Relaxed point defects in SmYGe2 (P21/m)

Each is one defect in a periodic cell, named by the atoms that it adds and removes. Nearby atoms may have rearranged, and its site needn't be the most stable one. Unless it was free, the lattice is the bulk crystal's, which may come from another functional.

One Sm vacancy (Ge24Sm11Y12), relaxed in r2SCAN:
47
Lattice="-2.1699 -7.97 5.4087 -6.5191 -7.97 -5.413 4.3398 -7.97 -10.8173" pbc="T T T"
Y -0.008 -12.977 -12.337
Ge -2.129 -18.909 -11.729
Ge 2.109 -10.958 -11.731
Ge -2.137 -14.951 -11.624
Ge 2.148 -8.936 -9.977
Ge -2.142 -16.93 -9.902
Ge -2.142 -12.965 -9.916
Sm -4.338 -18.934 -9.344
Sm -4.357 -14.94 -9.312
Y 0.008 -14.944 -9.297
Sm -4.349 -10.957 -9.332
Y -0.011 -10.96 -9.331
Sm 2.192 -8.939 -6.954
Y -2.201 -16.943 -6.902
Y -2.186 -12.945 -6.91
Y -2.159 -8.968 -6.91
Sm 2.176 -12.997 -6.825
Ge -4.313 -18.976 -6.337
Ge -4.332 -14.939 -6.298
Ge -0.077 -14.944 -6.308
Ge -0.028 -10.96 -6.327
Ge -4.304 -10.939 -6.297
Ge -0.006 -6.974 -6.342
Ge -0.012 -12.981 -4.578
Ge -4.35 -8.936 -4.55
Ge -4.327 -16.93 -4.468
Ge -4.326 -12.923 -4.498
Ge -0.022 -8.98 -4.53
Ge -0.028 -4.972 -4.524
Sm -6.521 -14.942 -3.891
Y -2.223 -14.939 -3.93
Sm -6.527 -10.956 -3.907
Y -2.171 -10.952 -3.919
Y -2.128 -6.974 -3.922
Sm 0.021 -12.977 -1.54
Y -4.337 -12.942 -1.495
Sm 0.008 -8.973 -1.495
Y -4.347 -8.95 -1.518
Sm -0.007 -4.976 -1.496
Ge -6.452 -14.945 -0.857
Ge -2.197 -10.96 -0.918
Ge -2.205 -6.978 -0.916
Ge -6.514 -13.005 0.89
Ge -2.209 -8.967 0.911
Ge -2.208 -4.97 0.912
Y -4.349 -10.962 1.491
Sm -2.178 -8.927 3.996

One Y vacancy (Ge24Sm12Y11), relaxed in r2SCAN:
47
Lattice="-2.1699 -7.97 5.4087 -6.5191 -7.97 -5.413 4.3398 -7.97 -10.8173" pbc="T T T"
Sm -2.211 -14.945 -14.744
Y 0.012 -12.962 -12.335
Ge 2.134 -10.995 -11.765
Ge -2.14 -18.938 -11.71
Ge -2.117 -14.942 -11.736
Ge -2.134 -16.949 -9.916
Ge -2.138 -12.938 -9.908
Ge 2.125 -8.959 -9.903
Sm -4.338 -18.924 -9.325
Sm -4.301 -14.943 -9.336
Y -0.023 -14.937 -9.308
Sm -4.349 -10.958 -9.327
Y -0.011 -10.952 -9.331
Y -2.164 -16.938 -6.903
Y -2.177 -12.952 -6.906
Sm 2.16 -12.949 -6.909
Sm 2.18 -8.973 -6.914
Y -2.175 -8.939 -6.831
Ge -4.315 -18.919 -6.306
Ge -4.322 -14.948 -6.307
Ge -0.049 -14.942 -6.314
Ge -4.34 -10.961 -6.303
Ge -0.025 -10.948 -6.323
Ge 0.001 -6.978 -6.298
Ge -0.068 -8.946 -4.582
Ge -0.065 -5.03 -4.551
Ge -4.321 -16.932 -4.49
Ge -4.32 -12.947 -4.485
Ge -0.039 -12.932 -4.52
Ge -4.284 -8.947 -4.546
Sm -6.504 -14.942 -3.88
Y -2.181 -14.944 -3.902
Sm -6.515 -10.961 -3.92
Y -2.184 -10.97 -3.919
Sm 0.003 -12.94 -1.501
Y -4.322 -8.946 -1.525
Sm -0.022 -8.945 -1.532
Sm -0.022 -5.003 -1.528
Y -4.33 -12.992 -1.425
Ge -6.514 -14.947 -0.857
Ge -2.194 -10.941 -0.94
Ge -2.207 -6.975 -0.809
Ge -6.447 -12.978 0.856
Ge -2.202 -8.956 0.9
Ge -2.204 -4.992 0.89
Y -4.339 -10.959 1.473
Sm -2.195 -8.977 3.915

One Ge vacancy (Ge23Sm12Y12), relaxed in r2SCAN:
47
Lattice="-2.1699 -7.97 5.4087 -6.5191 -7.97 -5.413 4.3398 -7.97 -10.8173" pbc="T T T"
Sm -2.189 -14.958 -14.776
Y -0.045 -12.937 -12.305
Ge -2.141 -18.959 -11.709
Ge 2.118 -10.974 -11.732
Ge -2.132 -16.961 -9.964
Ge -2.138 -12.932 -9.961
Ge 2.131 -8.97 -9.926
Sm -4.315 -18.938 -9.315
Y -0.058 -14.953 -9.344
Sm -4.286 -14.94 -9.342
Sm -4.318 -10.951 -9.319
Y -0.034 -10.944 -9.321
Y -2.175 -16.938 -6.923
Sm 2.157 -12.951 -6.912
Y -2.162 -12.938 -6.921
Sm 2.199 -9.008 -6.9
Y -2.16 -8.939 -6.895
Ge -4.321 -18.905 -6.297
Ge -4.318 -14.926 -6.306
Ge -0.04 -14.944 -6.338
Ge -4.31 -10.954 -6.293
Ge -0.024 -10.943 -6.328
Ge 0.029 -6.975 -6.309
Ge -4.309 -16.882 -4.481
Ge -4.307 -12.94 -4.513
Ge -0.019 -12.942 -4.516
Ge -4.322 -8.982 -4.504
Ge -0.016 -8.957 -4.518
Ge -0.022 -4.993 -4.511
Sm -6.523 -14.937 -3.908
Y -2.161 -14.927 -3.908
Sm -6.524 -10.958 -3.913
Y -2.166 -10.953 -3.913
Y -2.182 -6.984 -3.902
Y -4.33 -12.955 -1.492
Sm 0.022 -12.91 -1.5
Y -4.363 -9.035 -1.492
Sm -0.008 -8.958 -1.496
Sm -0.011 -4.982 -1.491
Ge -6.485 -14.952 -0.889
Ge -2.2 -10.967 -0.923
Ge -2.278 -6.98 -0.905
Ge -6.496 -12.999 0.935
Ge -2.21 -8.968 0.895
Ge -2.226 -4.984 0.888
Y -4.367 -10.984 1.498
Sm -2.185 -8.977 3.904
